Relaxed structures: amorphous SiO2/HfO2 with an oxide layer of 75% Ti and 25% U

Each slab has the added oxide between SiO2 below and HfO2 above. Learned potentials melted, quenched and relaxed it. DFT then relaxed only its middle, for up to 12 steps.

A slab (Hf24O114Si24Ti6U2), relaxed in r2SCAN:
170
Lattice="10.5 0 0 0 10.5 0 0 0 29" pbc="T T F"
O 6.418 1.572 5.077
O 6.151 4.342 5.103
O 4.098 6.416 5.079
O 1.29 6.825 5.123
O 9.166 7.465 5.223
O 8.534 3.008 5.25
O 7.341 9.453 5.384
O 0.769 2.7 5.649
Si 6.956 3.012 5.647
O 4.811 10.078 5.643
O 10.021 4.987 5.712
Si 5.498 5.743 5.711
O 6.619 6.899 5.655
Si 6.309 0.128 5.837
Si 2.75 7.057 5.818
Si 10.364 6.546 5.853
Si 7.791 7.989 5.937
O 2.774 8.665 6.049
O 2.642 0.963 6.107
Si 9.867 3.431 6.058
Si 3.431 10.082 6.471
Si 2.055 2.389 6.606
O 3.116 3.634 6.626
O 5.06 5.32 7.217
O 2.64 6.227 7.211
O 6.863 2.955 7.28
O 6.517 0.387 7.422
O 10.346 6.828 7.464
O 8.091 8.083 7.545
O 9.66 3.035 7.633
Si 3.524 4.917 7.57
O 3.594 10.123 8.078
O 1.585 2.335 8.164
Si 6.589 1.735 8.307
Si 9.029 7.041 8.384
O 8.13 5.674 8.558
Si 0.295 3.138 8.749
O 5.033 1.7 8.891
O 0.643 4.729 8.92
O 3.467 4.838 9.172
Si 4.384 0.279 9.318
O 7.59 1.771 9.527
O 5.488 9.656 9.743
O 9.87 7.026 9.828
Si 0.544 5.9 10.032
Si 7.349 5.702 10.064
O 6.907 7.288 10.149
O 10.375 2.602 10.211
O 4.359 7.338 10.16
O 6.104 4.676 10.318
Si 3.425 6.037 10.287
O 1.931 6.648 10.303
Si 5.646 8.26 10.518
O 3.355 0.595 10.556
O 0.411 4.916 11.403
O 8.259 5.408 11.416
O 4.632 2.665 11.487
Si 0.507 3.233 11.545
Si 5.142 4.183 11.549
O 3.857 5.193 11.597
Si 3.325 1.745 11.694
O 2.011 2.707 11.669
O 5.801 8.728 12.075
O 9.977 7.192 12.831
O 10.117 3.083 12.888
O 5.822 4.344 13.024
O 3.314 1.059 13.159
U 9.44 5.526 13.166
O 4.999 6.724 13.611
Ti 5.281 8.43 13.765
O 3.66 9.166 14.119
O 1.181 10.268 14.113
Si 5.121 5.231 14.187
Si 2.793 0.012 14.266
O 0.52 4.977 14.367
O 8.591 4.295 14.669
O 3.656 4.798 14.658
Ti 0.069 3.203 14.818
O 9.31 9.087 14.846
O 9.62 1.277 14.951
O 6.582 8.534 15.086
Si 10.382 10.294 15.077
O 1.717 2.7 15.28
O 6.24 5.312 15.388
O 3.089 0.563 15.781
Ti 8.036 8.705 16.095
Ti 7.745 4.998 16.274
Hf 2.854 5.28 16.405
O 8.59 6.716 16.36
O 7.825 0.04 16.499
Ti 8.508 1.704 16.529
O 4.245 3.148 16.581
O 9.968 3.128 16.598
O 4.151 6.722 16.625
O 0.327 10.137 16.616
O 7.272 3.072 16.691
O 1.16 6.312 16.66
Ti 2.583 1.998 16.764
O 2.016 3.781 17.729
Hf 10.267 6.723 17.933
O 6.539 5.229 17.999
O 6.387 8.543 18.118
O 9.026 8.601 18.09
O 1.281 1.476 18.151
U 5.378 3.239 18.179
O 9.059 4.929 18.151
O 3.89 1.346 18.281
O 6.437 1.344 18.333
O 9.201 1.473 18.34
O 4.032 5.012 18.404
Hf 5.016 6.899 18.368
O 3.87 8.683 18.387
Hf 0.052 3.415 18.586
Hf 0.003 10.136 18.567
Hf 5.234 10.202 18.71
O 0.935 8.219 18.802
O 0.784 5.419 19.218
O 6.623 3.33 19.831
Hf 2.562 4.771 19.824
Hf 7.799 5.139 19.773
Hf 7.763 8.434 19.766
Hf 2.542 1.506 19.858
Hf 7.829 1.454 19.862
Hf 2.562 8.602 19.864
O 6.517 6.768 19.996
O 1.405 10.315 20.058
O 1.342 3.104 20.203
O 3.923 3.156 20.229
O 9.118 3.251 20.248
O 3.562 6.747 20.162
O 9.078 6.782 20.178
O 6.628 10.174 20.152
O 9.145 10.226 20.237
O 3.934 10.27 20.328
O 2.729 1.481 21.937
O 7.979 1.481 21.94
O 2.729 4.984 21.937
O 7.979 4.982 21.939
O 2.73 8.481 21.936
O 7.979 8.48 21.939
O 0.006 1.479 22.139
O 5.258 1.481 22.135
O 0.007 4.978 22.137
O 5.258 4.98 22.134
O 0.008 8.479 22.136
O 5.257 8.481 22.133
Hf 4.146 3.231 22.42
Hf 9.395 3.228 22.425
Hf 4.145 6.731 22.419
Hf 9.395 6.728 22.424
Hf 4.146 10.232 22.421
Hf 9.396 10.227 22.424
Hf 1.482 1.478 23.524
Hf 6.732 1.479 23.524
Hf 1.483 4.978 23.524
Hf 6.732 4.98 23.524
Hf 1.484 8.477 23.523
Hf 6.731 8.48 23.523
O 2.778 3.23 23.892
O 5.587 3.231 23.948
O 8.027 3.231 23.898
O 0.339 6.728 23.949
O 2.779 6.731 23.895
O 5.587 6.731 23.946
O 8.028 6.731 23.899
O 0.338 10.227 23.949
O 2.779 10.23 23.893
O 5.586 10.231 23.946
O 8.028 10.229 23.897
O 0.337 3.228 23.952

A slab (Hf24O114Si24Ti6U2), relaxed in r2SCAN:
170
Lattice="10.5 0 0 0 10.5 0 0 0 29" pbc="T T F"
O 2.559 4.74 5.101
O 4.433 6.752 5.115
O 5.259 4.156 5.171
O 10.474 4.151 5.438
Si 4.066 5.213 5.549
O 2.59 8.597 5.548
O 5.133 9.379 5.611
O 5.955 1.586 5.656
O 7.864 3.404 5.849
O 10.284 9.016 5.826
Si 6.244 3.152 6.035
Si 4.122 8.143 5.954
Si 1.242 4.993 6.053
O 0.971 6.608 6.084
O 7.634 10.082 6.112
Si 6.064 0.06 6.269
Si 1.165 8.214 6.255
Si 9.262 3.897 6.513
Si 8.955 9.348 6.751
O 3.843 5.244 7.148
O 9.126 5.378 7.155
O 8.441 7.936 7.325
O 5.896 3.523 7.581
O 1.379 4.453 7.604
O 4.256 7.725 7.552
O 9.848 2.943 7.727
O 5.434 0.229 7.769
O 1.408 8.662 7.788
O 6.817 6.023 7.929
Si 8.358 6.497 8.005
O 9.446 10.3 7.965
Si 3.867 6.323 8.342
Si 6.134 4.733 8.642
Si 0.545 3.571 8.702
O 2.581 6.777 9.216
Si 2.057 8.334 9.216
Si 6.022 0.233 9.279
O 7.515 0.824 9.317
O 4.855 5.485 9.345
Si 8.973 0.1 9.507
O 8.954 6.637 9.505
O 3.212 9.391 9.529
O 1.474 2.595 9.575
O 7.102 4.052 9.71
O 10.331 4.484 9.812
O 5.8 9.221 9.944
O 10.192 0.913 10.134
O 4.862 0.858 10.292
O 1.009 8.525 10.428
Si 9.637 5.671 10.621
Si 4.368 9.781 10.563
O 8.655 9.5 10.692
Si 0.908 1.715 10.833
Si 7.414 3.978 11.274
O 2.131 0.886 11.457
O 8.003 2.528 11.615
O 8.498 5.116 11.625
O 0.207 6.379 11.58
Si 0.77 7.856 11.872
O 0.139 2.53 12.036
O 6.055 4.278 12.075
O 3.987 9.424 12.081
Si 8.826 9.551 12.318
Si 9.185 2.152 12.671
O 10.16 8.7 12.691
O 9.044 0.553 12.893
O 3.8 2.938 12.904
O 2.042 7.702 12.853
Ti 3.189 1.011 13.021
O 7.575 8.908 13.117
Si 5.156 3.777 13.28
Ti 3.503 8.628 13.734
O 4.735 0.665 13.889
O 8.871 2.998 14.012
O 4.378 5.015 14.01
O 1.97 1.846 14.111
O 1.434 5.17 14.203
O 2.478 9.964 14.27
O 5.999 2.939 14.392
O 5.316 8.236 14.366
Si 6.831 8.81 14.567
Hf 2.743 3.695 14.657
O 9.555 6.297 15.019
U 0.959 6.707 15.233
O 3.151 7.302 15.199
Ti 7.691 3.586 15.306
O 7.01 10.246 15.359
O 6.601 5.276 15.58
O 7.513 7.781 15.604
O 10.448 0.584 15.683
Hf 5.495 1.197 15.691
Ti 4.668 6.116 15.69
Hf 2.042 0.847 16.008
O 3.676 2.389 15.963
O 1.093 3.198 15.97
O 0.483 8.367 15.958
O 7.445 2.022 16.189
Ti 8.846 0.612 16.364
O 3.56 4.881 16.37
Ti 8.105 6.273 16.383
O 3.977 10.317 16.369
O 8.898 4.352 16.46
O 0.795 5.586 17.217
O 4.92 7.047 17.32
O 1.722 10.011 17.579
O 9.438 1.923 17.719
U 0.227 3.678 17.657
O 9.256 7.256 17.704
O 5.311 1.738 17.77
O 2.045 1.915 17.848
Hf 3.851 8.894 17.782
O 8.988 9.965 17.791
O 2.127 7.625 18.003
Hf 3.822 3.159 18.083
O 7.351 5.695 18.1
Hf 0.265 8.604 18.11
O 5.708 9.425 18.426
O 2.197 4.259 18.881
O 4.988 4.5 18.916
O 9.76 4.42 19.193
Hf 5.617 6.295 19.16
Hf 5.439 0.592 19.414
Hf 1.933 0.654 19.437
Hf 9.187 0.804 19.428
Hf 2.052 6.154 19.369
Hf 8.849 6.222 19.378
O 3.547 9.946 19.483
O 0.247 9.896 19.678
O 7.298 1.406 19.848
O 0.258 7.136 19.808
O 0.286 1.973 19.929
O 3.746 1.98 19.86
O 3.804 7.049 19.864
O 7.248 7.252 20.013
O 2.018 0.744 21.56
O 5.516 0.744 21.56
O 9.019 0.744 21.561
O 2.016 5.995 21.559
O 5.517 5.995 21.559
O 9.018 5.995 21.558
O 2.017 3.269 21.752
O 5.517 3.27 21.755
O 9.015 3.27 21.752
O 2.016 8.521 21.751
O 5.517 8.521 21.754
O 9.017 8.521 21.752
Hf 0.265 2.155 22.042
Hf 3.766 2.155 22.043
Hf 7.266 2.155 22.044
Hf 0.266 7.405 22.041
Hf 3.766 7.406 22.041
Hf 7.266 7.406 22.041
Hf 2.017 4.741 23.142
Hf 5.517 4.742 23.142
Hf 9.017 4.742 23.142
Hf 2.017 9.991 23.143
Hf 5.518 9.991 23.144
Hf 9.018 9.991 23.144
O 0.268 0.786 23.517
O 3.767 0.785 23.518
O 7.266 0.784 23.517
O 0.266 6.036 23.515
O 3.766 6.035 23.515
O 7.268 6.035 23.515
O 0.266 3.594 23.565
O 3.767 3.594 23.568
O 7.266 3.593 23.57
O 0.267 8.843 23.567
O 3.766 8.843 23.567
O 7.267 8.843 23.569

A slab (Hf24O114Si24Ti6U2), relaxed in r2SCAN:
170
Lattice="10.5 0 0 0 10.5 0 0 0 29" pbc="T T F"
O 8.712 0.802 5.096
O 0.924 1.578 5.21
O 3.571 0.845 5.263
O 9.361 3.34 5.338
O 3.072 6.178 5.251
O 2.744 3.464 5.351
O 8.337 8.736 5.537
O 6.132 10.405 5.494
Si 9.87 1.815 5.675
O 0.664 5.128 5.659
O 8.807 6.131 5.747
O 4.128 8.732 5.721
Si 2.43 1.911 5.779
Si 7.721 10.218 5.839
Si 2.249 4.91 5.9
Si 4.583 10.281 6.021
Si 9.651 4.77 6.081
Si 3.612 7.319 6.308
Si 8.448 7.494 6.577
O 4.711 6.505 7.186
O 9.931 1.533 7.279
O 7.008 7.413 7.271
O 2.352 7.602 7.317
O 2.51 1.845 7.407
O 2.392 4.998 7.525
O 7.852 10.403 7.452
O 4.439 0.126 7.623
O 9.295 4.494 7.654
O 7.606 2.42 7.948
O 9.434 7.773 7.855
O 6.715 4.896 8.036
Si 6.062 6.389 8.046
Si 8.604 1.15 8.133
Si 3.667 1.329 8.425
Si 7.96 3.932 8.406
Si 2.115 6.365 8.356
O 4.771 2.489 8.801
O 0.609 6.129 8.847
Si 9.795 6.986 9.207
O 5.816 6.856 9.577
O 3.066 0.61 9.711
O 9.06 0.914 9.669
O 2.941 6.758 9.71
O 8.552 6.138 9.757
O 8.192 3.779 9.983
Si 4.498 3.119 10.324
O 10.283 7.859 10.507
O 2.911 3.363 10.578
O 5.26 4.508 10.588
O 0.747 10.362 10.666
Si 10.154 1.053 10.856
O 0.476 2.484 10.908
Si 5.632 6.042 10.953
Si 2.323 10.493 10.992
Si 8.472 4.983 11.051
Si 3.012 7.39 11.204
O 2.982 9.033 11.307
O 4.919 2.02 11.451
Si 1.894 2.729 11.686
O 9.931 5.473 11.712
O 7.095 5.904 11.769
O 4.438 6.797 11.786
Si 0.103 6.961 11.822
O 2.404 1.198 12.126
O 1.709 6.888 12.072
O 9.482 0.956 12.328
O 8.321 3.751 12.281
O 7.013 1.36 12.614
O 7.046 8.421 12.828
Si 5.469 1.851 12.954
O 1.85 3.748 12.953
O 9.752 7.547 13.085
Ti 8.749 2.41 13.254
Ti 6.936 10.135 13.366
Ti 8.065 7.005 13.459
O 5.132 0.374 13.777
O 5.245 3.192 13.798
O 10.094 3.282 14.317
O 7.776 5.247 14.33
Ti 1.382 4.405 14.623
O 8.032 10.397 14.676
Ti 6.137 4.526 14.826
O 7.643 2.575 14.885
O 5.078 5.965 15.03
O 8.16 7.62 15.15
O 2.554 5.762 15.285
O 3.814 8.28 15.514
O 1.955 3.028 15.635
O 2.409 0.382 15.826
Hf 8.841 3.967 15.843
Si 3.814 6.679 15.837
Hf 4.264 10.206 15.815
O 0.039 5.195 15.862
O 5.558 1.415 16.264
Hf 7.577 0.887 16.371
O 6.696 4.442 16.543
O 6.337 9.398 16.465
O 9.323 2.008 16.721
Ti 8.006 8.232 16.772
U 1.159 1.689 16.901
O 8.745 9.835 17.369
O 4.155 6.573 17.482
O 9.133 4.393 17.823
O 1.566 7.085 17.804
O 9.259 7.17 17.801
O 4.221 10.31 17.919
O 2.904 1.81 18.022
U 0.396 5.632 18.035
O 6.748 7.392 18.037
O 1.103 3.604 18.119
O 4.227 3.834 18.12
O 0.711 0.406 18.233
Hf 5.134 2.007 18.18
Hf 5.679 5.265 18.396
O 6.875 0.675 18.464
Hf 5.872 9.245 18.553
O 6.612 3.273 18.823
Hf 8.829 10.493 19.438
Hf 3.06 7.202 19.489
Hf 2.676 0.283 19.627
Hf 2.701 3.478 19.571
Hf 8.37 3.749 19.592
O 1.916 5.435 19.646
Hf 8.299 7.251 19.636
O 7.225 5.518 19.729
O 2.097 8.896 19.723
O 9.27 1.93 19.909
O 4.633 8.593 19.942
O 7.35 9.081 19.874
O 4.378 1.75 20.027
O 9.752 5.51 19.97
O 4.531 5.615 19.996
O 9.784 8.854 20.025
O 1.715 1.904 20.256
O 3.31 0.159 21.661
O 8.563 0.153 21.66
O 3.311 3.647 21.652
O 8.566 3.665 21.652
O 3.317 7.136 21.658
O 8.569 7.164 21.65
O 5.84 3.656 21.84
O 5.842 7.152 21.841
O 0.589 0.155 21.866
O 5.835 0.157 21.855
O 0.588 3.658 21.854
O 0.596 7.159 21.851
Hf 4.719 1.907 22.142
Hf 9.976 1.908 22.144
Hf 4.72 5.402 22.136
Hf 9.976 5.41 22.137
Hf 4.727 8.901 22.139
Hf 9.976 8.905 22.149
Hf 2.061 0.154 23.249
Hf 7.307 0.157 23.24
Hf 2.06 3.654 23.241
Hf 7.304 3.66 23.232
Hf 2.059 7.15 23.243
Hf 7.31 7.155 23.232
O 3.35 1.907 23.618
O 8.596 1.914 23.606
O 3.349 5.393 23.612
O 8.596 5.415 23.603
O 3.351 8.898 23.606
O 8.599 8.906 23.616
O 0.909 1.908 23.674
O 6.157 1.913 23.665
O 0.906 5.408 23.67
O 6.155 5.407 23.661
O 0.911 8.9 23.68
O 6.16 8.903 23.664

A slab (Hf24O114Si24Ti6U2), relaxed in r2SCAN:
170
Lattice="10.5 0 0 0 10.5 0 0 0 29" pbc="T T F"
O 4.519 5.859 5.022
O 4.384 8.617 5.124
O 6.736 7.377 5.161
O 4.951 3.143 5.357
O 8.844 5.83 5.499
Si 5.155 7.275 5.545
O 5.227 0.574 5.559
O 8.979 3.137 5.698
O 2.621 10.382 5.811
O 0.638 4.596 5.956
Si 4.517 4.554 6.013
Si 4.161 9.939 6.03
Si 8.043 7.101 6.096
O 8.569 0.456 6.205
Si 9.541 4.578 6.215
O 9.036 8.365 6.158
O 1.422 2.11 6.266
Si 5.426 1.963 6.374
Si 8.461 1.982 6.72
O 3.075 4.313 6.706
Si 1.598 0.597 6.846
Si 1.624 3.633 6.82
O 6.899 2.22 6.939
Si 9.264 9.726 6.994
O 0.322 10.137 7.039
O 5.689 4.797 7.12
O 5.017 7.252 7.171
O 7.51 6.721 7.593
O 4.508 1.939 7.727
O 4.37 9.854 7.67
O 9.303 4.631 7.848
Si 6.006 6.187 7.892
O 9.339 2.092 8.101
O 2.257 0.732 8.325
O 1.1 3.578 8.373
Si 3.866 0.668 8.511
O 8.564 9.489 8.462
Si 10.008 3.449 8.733
O 5.651 6.064 9.43
O 4.292 0.763 10.037
O 10.065 8.033 9.968
Si 8.64 8.817 9.956
O 7.328 7.895 10.24
O 9.994 3.51 10.339
O 2.19 7.717 10.61
Si 6.16 6.888 10.715
Si 0.629 7.416 11.017
O 0.339 5.841 11.071
O 4.867 7.656 11.344
O 8.645 9.805 11.262
Si 0.423 4.29 11.447
O 2.013 3.922 11.479
Si 4.061 0.625 11.614
O 6.728 5.744 11.695
Si 3.341 8.091 11.714
O 3.341 9.712 11.887
O 5.531 0.637 12.295
O 3.259 1.858 12.303
O 4.7 4.111 12.388
Si 3.19 3.483 12.523
O 0.38 8.037 12.501
O 9.683 1.372 12.691
O 10.174 3.978 12.867
Si 6.145 4.776 12.863
Ti 8.905 10.312 12.996
O 2.881 7.358 13.095
O 7.279 3.659 13.219
Ti 8.966 2.839 13.571
O 7.325 8.269 13.681
Si 5.924 0.736 13.854
O 7.534 0.846 13.883
O 2.602 3.982 13.948
O 5.872 5.867 14.071
U 1.259 7.878 14.44
O 2.293 9.541 14.384
O 9.769 9.464 14.432
O 5.32 9.886 14.617
O 4.999 1.833 14.659
O 10.349 6.352 14.837
U 6.186 7.743 14.983
O 2.111 1.654 15.269
O 9.615 2.382 15.257
Hf 3.493 0.255 15.448
Si 2.463 4.537 15.444
O 2.509 6.148 15.647
O 4.474 7.703 15.712
O 8.357 4.95 16.097
Si 9.364 6.202 16.13
O 8.395 7.545 16.104
O 6.971 2.815 16.163
O 1.07 4.043 16.157
Ti 0.81 2.093 16.341
O 3.831 4.118 16.281
O 0.76 8.466 16.298
Ti 9.322 9.238 16.301
O 7.822 10.196 16.307
Ti 5.148 2.724 16.467
Hf 8.373 1.568 16.782
O 5.894 5.808 16.758
O 10.365 0.455 16.893
O 4.636 1.156 17.12
O 2.798 9.973 17.06
Hf 3.939 6.289 17.303
Ti 7.12 4.778 17.491
O 10.079 6.082 17.608
O 1.763 2.446 17.949
O 9.613 2.98 17.944
O 5.526 8.093 17.982
O 5.848 3.478 18.169
O 2.708 7.839 18.235
O 9.652 8.734 18.203
O 2.408 5.254 18.302
Hf 0.644 4.409 18.365
Hf 1.09 9.551 18.361
Hf 4.312 9.633 18.577
O 7.852 1.227 18.68
O 7.616 5.921 18.902
O 4.433 5.978 19.337
O 5.543 0.27 19.511
Hf 9.454 7.214 19.522
O 2.689 10.444 19.488
O 0.331 0.583 19.557
Hf 6.006 2.121 19.743
Hf 6.02 7.197 19.717
Hf 2.3 1.827 19.796
Hf 9.396 1.947 19.768
Hf 2.383 6.704 19.836
O 0.487 5.782 19.907
O 0.82 8.277 20.086
O 4.089 2.766 20.2
O 0.667 3.156 20.201
O 7.774 8.164 20.25
O 4.31 8.383 20.276
O 7.723 3.092 20.354
O 2.459 1.881 21.904
O 5.951 1.879 21.906
O 9.446 1.879 21.907
O 2.455 7.137 21.88
O 5.949 7.133 21.884
O 9.447 7.134 21.881
O 2.455 4.408 22.09
O 5.951 4.405 22.1
O 9.451 4.405 22.095
O 2.458 9.664 22.078
O 5.96 9.662 22.081
O 9.455 9.662 22.079
Hf 0.704 3.293 22.387
Hf 4.202 3.29 22.392
Hf 7.7 3.291 22.393
Hf 0.706 8.547 22.358
Hf 4.207 8.545 22.36
Hf 7.706 8.544 22.362
Hf 2.458 0.623 23.482
Hf 5.958 0.623 23.485
Hf 9.456 0.623 23.484
Hf 2.454 5.886 23.469
Hf 5.951 5.886 23.476
Hf 9.453 5.885 23.471
O 0.702 7.177 23.83
O 4.2 7.177 23.837
O 7.7 7.178 23.838
O 0.705 1.919 23.857
O 4.205 1.917 23.866
O 7.7 1.919 23.867
O 0.705 4.738 23.905
O 4.199 4.735 23.912
O 7.703 4.738 23.91
O 0.707 9.975 23.896
O 4.209 9.973 23.896
O 7.71 9.974 23.901

A slab (Hf24O114Si24Ti6U2), relaxed in r2SCAN:
170
Lattice="10.5 0 0 0 10.5 0 0 0 29" pbc="T T F"
O 7.79 6.24 5.194
O 4.939 6.402 5.246
O 10.41 6.859 5.184
O 6.233 4.165 5.419
O 9.533 4.225 5.524
O 2.525 7.428 5.569
O 0.733 9.463 5.556
O 2.498 0.951 5.734
Si 6.339 5.727 5.749
O 10.414 1.648 5.841
O 7.831 2.153 5.816
Si 9.263 5.832 5.777
Si 0.988 7.881 5.905
O 5.089 1.95 5.978
Si 1.001 0.464 6.182
Si 6.422 2.822 6.287
Si 9.294 2.764 6.25
Si 3.802 6.824 6.361
Si 3.625 1.691 6.646
O 2.949 3.075 7.133
O 4.55 7.909 7.326
O 3.467 5.588 7.394
O 6.349 5.993 7.356
O 9.305 6.053 7.401
O 0.857 7.606 7.507
O 1.061 4.887 7.744
O 0.977 0.293 7.788
O 7.126 8.416 7.831
O 3.947 0.714 7.879
O 9.174 3.035 7.874
O 6.599 3.22 7.874
Si 2.572 4.368 8.007
Si 0.24 6.236 8.137
Si 5.906 7.375 8.061
O 9.079 9.995 8.519
O 6.504 0.295 8.624
Si 7.565 9.588 8.85
Si 7.905 3.385 8.851
Si 10.478 0.101 9.003
Si 4.958 0.457 9.104
O 2.844 4.053 9.579
O 0.355 6.48 9.71
O 5.96 7.092 9.678
O 10.359 1.431 9.915
O 7.848 2.203 10.012
O 7.875 4.566 9.957
O 0.693 9.533 9.953
O 4.377 9.699 10
O 4.942 1.748 10.065
O 7.369 9.165 10.404
O 8.579 7.003 10.704
Si 7.081 7.598 10.769
Si 10.111 6.806 11.1
Si 2.678 3.782 11.179
Si 0.087 1.917 11.423
O 1.396 2.817 11.426
Ti 7.778 3.334 11.462
Si 0.881 9.516 11.528
Si 3.961 9.584 11.582
Si 4.978 1.851 11.674
O 2.675 5.24 11.909
O 0.199 8.123 11.929
O 2.381 9.887 11.881
O 3.816 2.937 11.966
O 10.412 5.568 12.054
O 9.448 2.749 12.184
O 4.062 8.071 12.158
O 0.169 0.401 12.304
O 4.72 0.353 12.302
O 6.332 2.5 12.253
O 6.563 7.382 12.266
O 7.818 4.765 12.861
U 3.483 6.428 13.433
O 5.038 5.038 13.517
Hf 9.823 4.927 13.774
Hf 6.87 6.224 13.82
O 2.07 7.374 14.023
O 1.135 3.991 14.104
O 8.797 6.708 14.087
Ti 10.231 0.131 14.357
O 8.663 0.795 14.645
O 5.034 7.39 14.676
O 10.242 8.942 14.693
O 8.866 3.402 14.779
O 3.393 2.695 15.234
Hf 5.104 3.885 15.306
O 5.501 10.117 15.297
O 6.278 2.235 15.471
Ti 2.052 3.774 15.588
O 3.397 5.225 15.642
O 6.654 5.199 15.67
O 0.031 5.86 15.74
Hf 9.38 7.524 15.806
O 7.349 7.946 15.949
O 0.254 0.761 16.037
Ti 5.632 8.422 16.028
Si 5.832 0.877 16.226
U 8.906 2.267 16.295
O 0.084 3.399 16.728
O 7.199 0.51 17.102
O 4.699 1.299 17.334
O 8 3.58 17.429
O 5.134 4.08 17.438
O 9.653 8.855 17.433
O 5.282 6.745 17.481
O 2.195 4.045 17.567
O 8.889 6.3 17.658
O 1.834 6.565 17.707
O 4.907 9.261 17.654
O 1.998 9.384 17.686
Hf 0.228 5.291 17.815
Hf 6.975 5.446 17.779
Ti 0.354 10.354 17.824
Hf 3.603 5.555 17.877
Ti 3.428 0.254 18.317
O 9.259 0.988 18.328
O 1.634 1.202 18.327
Si 7.711 0.557 18.676
Hf 5.377 2.922 19.189
O 7.097 7.117 19.207
Hf 1.818 8.003 19.227
Hf 8.962 7.958 19.19
Hf 5.287 8.065 19.197
Hf 1.978 2.95 19.269
O 6.842 1.643 19.424
O 3.63 6.963 19.428
O 3.698 1.674 19.543
O 0.371 4.166 19.524
O 6.677 4.484 19.534
O 0.119 6.87 19.456
O 7.48 9.644 19.458
O 3.629 4.281 19.613
O 0.196 9.504 19.614
O 3.598 9.524 19.713
O 1.887 3.128 21.307
O 5.385 3.126 21.307
O 8.886 3.127 21.308
O 1.884 8.377 21.308
O 5.386 8.377 21.31
O 8.886 8.377 21.31
O 1.887 0.402 21.503
O 5.389 0.401 21.503
O 8.886 0.401 21.508
O 1.889 5.652 21.5
O 5.386 5.652 21.503
O 8.887 5.65 21.507
Hf 0.138 4.538 21.791
Hf 3.637 4.538 21.792
Hf 7.135 4.539 21.792
Hf 0.137 9.788 21.795
Hf 3.637 9.789 21.792
Hf 7.136 9.788 21.797
Hf 1.888 1.875 22.89
Hf 5.387 1.873 22.89
Hf 8.887 1.873 22.892
Hf 1.888 7.122 22.89
Hf 5.386 7.123 22.893
Hf 8.888 7.123 22.893
O 0.137 0.725 23.317
O 3.638 0.726 23.317
O 7.136 0.726 23.321
O 0.137 3.164 23.261
O 3.636 3.166 23.263
O 7.133 3.165 23.262
O 0.14 5.973 23.316
O 3.637 5.975 23.319
O 7.135 5.976 23.317
O 0.137 8.413 23.265
O 3.633 8.416 23.262
O 7.136 8.415 23.268
